Relaxed structures from a DFT study of the aqueous cleavage of the Si-N bond of Si(OSiH3)2(NH2)-NHSiH3 (a cluster model of silicon oxynitride) by OH⁻; 3 further explicit waters

They can include metastable forms and fragments. Learned potentials proposed many of the starting structures.

The reactants' complex (19 H, 2 N, 6 O and 4 Si atoms, charge -1, singlet), relaxed in B3LYP-D4 in a continuum of water:
31
pbc="F F F"
N 0.658 0.575 -2.011
Si -0.394 0.722 -0.668
O -1.026 -0.774 -0.405
Si -1.442 -2.203 -1.114
O -1.673 1.726 -0.885
Si -3.309 1.853 -0.981
N 0.444 1.337 0.67
Si -0.142 2.466 1.838
O 2.187 -2.097 1.179
O 3.143 0.29 1.313
O 2.286 -1.836 -1.469
O -0.123 -1.687 2.349
H 1.257 1.373 -2.223
H 0.285 0.196 -2.882
H -2.886 -2.442 -0.883
H -0.658 -3.302 -0.51
H -1.178 -2.137 -2.572
H -3.934 0.509 -0.911
H -3.666 2.498 -2.267
H -3.797 2.688 0.142
H 1.39 0.967 0.854
H 0.808 2.478 2.977
H -1.492 2.089 2.334
H -0.249 3.85 1.302
H 2.755 -2.788 1.548
H 3.706 0.397 0.533
H 2.82 -0.683 1.276
H 2.25 -1.966 -0.472
H 1.798 -1.001 -1.633
H 0.78 -1.881 1.93
H -0.597 -1.217 1.644

The products' complex (19 H, 2 N, 6 O and 4 Si atoms, charge -1, singlet), relaxed in B3LYP-D4 in a continuum of water:
31
pbc="F F F"
N -1.409 -1.335 -1.856
Si -1.217 -0.457 -0.362
O 0.025 0.601 -0.643
Si 1.177 1.164 -1.656
O -2.529 0.527 -0.111
Si -3.071 2.071 -0.161
N 0.661 0.356 2.624
Si 0.761 2.032 2.199
O 1.053 -2.564 -2.357
O 2.916 -1.151 1.702
O -0.95 -1.417 0.859
O 1.187 -2.943 0.45
H -2.066 -2.117 -1.809
H -1.655 -0.775 -2.675
H 1.198 2.645 -1.6
H 2.509 0.646 -1.26
H 0.89 0.743 -3.051
H -3.342 2.56 1.213
H -4.337 2.112 -0.937
H -2.081 2.967 -0.808
H 0.473 0.165 3.608
H -0.516 2.636 1.734
H 1.773 2.251 1.137
H 1.204 2.761 3.416
H 0.892 -3.372 -2.866
H 0.151 -2.144 -2.243
H 2.217 -0.568 2.089
H 0.365 -2.393 0.634
H 0.069 -0.26 2.042
H 2.388 -1.827 1.216
H 1.26 -2.913 -0.528

An intermediate (19 H, 2 N, 6 O and 4 Si atoms, charge -1, singlet), relaxed in B3LYP-D4 in a continuum of water:
31
pbc="F F F"
N 2.225 -1.078 0.623
Si 0.352 -0.153 0.469
O -1.221 0.652 0.595
Si -2.272 1.258 -0.484
O 1.137 1.113 1.272
Si 0.519 2.468 1.957
N -0.264 -1.479 1.418
Si -1.877 -1.577 2.011
O 0.481 -0.193 -1.144
O -1.042 -1.953 -2.385
O 2.433 -1.28 -2.523
O 1.167 2.07 -2.304
H 2.928 -0.509 0.147
H 2.253 -2.003 0.187
H -2.815 0.23 -1.411
H -1.68 2.343 -1.314
H -3.42 1.842 0.261
H 1.67 3.207 2.542
H -0.435 2.171 3.055
H -0.139 3.368 0.976
H 0.339 -2.262 1.657
H -2.933 -1.598 0.964
H -2.248 -0.528 2.997
H -1.975 -2.883 2.731
H 2.541 -1.188 1.59
H 0.452 2.699 -2.128
H -0.481 -1.271 -1.899
H 2.168 -1.151 -3.444
H 1.689 -0.863 -1.982
H -0.426 -2.672 -2.586
H 0.874 1.221 -1.848

An intermediate (19 H, 2 N, 6 O and 4 Si atoms, charge -1, singlet), relaxed in B3LYP-D4 in a continuum of water:
31
pbc="F F F"
N -0.629 -1.327 -1.033
Si 0.234 -0.487 0.255
O 0.063 -1.129 1.817
Si 1.092 -1.657 2.968
O -1.238 0.54 0.536
Si -2.218 0.545 1.841
N 1.147 0.983 0.046
Si 0.632 2.585 0.388
O -2.381 1.44 -1.83
O -0.18 0.152 -3.303
O 1.734 -1.415 -0.081
O 2.511 -0.81 -2.662
H -0.288 -2.249 -1.298
H -1.645 -1.348 -0.962
H 2.234 -0.725 3.16
H 1.637 -3.005 2.655
H 0.339 -1.749 4.245
H -3.281 1.558 1.588
H -1.542 0.929 3.107
H -2.9 -0.761 2.058
H -0.53 -0.345 -4.057
H 0.11 2.789 1.767
H -0.378 3.143 -0.547
H 1.841 3.451 0.264
H -1.715 1.148 -2.482
H -1.993 1.151 -0.97
H -0.363 -0.428 -2.496
H 2.269 -1.049 -1.732
H 1.617 -2.374 -0.045
H 1.685 -0.432 -3.022
H 2.134 0.876 -0.174

An intermediate (19 H, 2 N, 6 O and 4 Si atoms, charge -1, singlet), relaxed in B3LYP-D4 in a continuum of water:
31
pbc="F F F"
N -1.841 -0.571 0.39
Si -0.553 0.389 -0.27
O -0.642 0.972 -1.842
Si -0.92 2.479 -2.432
O -1.138 1.862 0.429
Si -0.566 2.861 1.579
N 0.135 -1.386 -1.225
Si 0.975 -1.089 -2.764
O 0.922 0.457 0.473
O 2.118 -1.822 0.705
O -1.11 -1.294 3.09
O 1.477 -2.323 3.125
H -2.667 -0.056 0.689
H -2.115 -1.458 -0.022
H -2.317 2.921 -2.198
H -0.692 2.407 -3.898
H 0.01 3.485 -1.863
H -0.354 2.172 2.88
H 0.715 3.511 1.189
H -1.57 3.938 1.792
H -0.627 -2.056 -1.367
H 0 -0.868 -3.849
H 1.766 -2.305 -3.097
H 1.915 0.038 -2.611
H 1.469 -0.399 0.557
H 3.057 -1.865 0.479
H 1.454 -3.285 3.23
H -1.301 -1.067 2.148
H -0.196 -1.666 3.088
H 1.789 -2.16 2.153
H 0.807 -1.821 -0.555
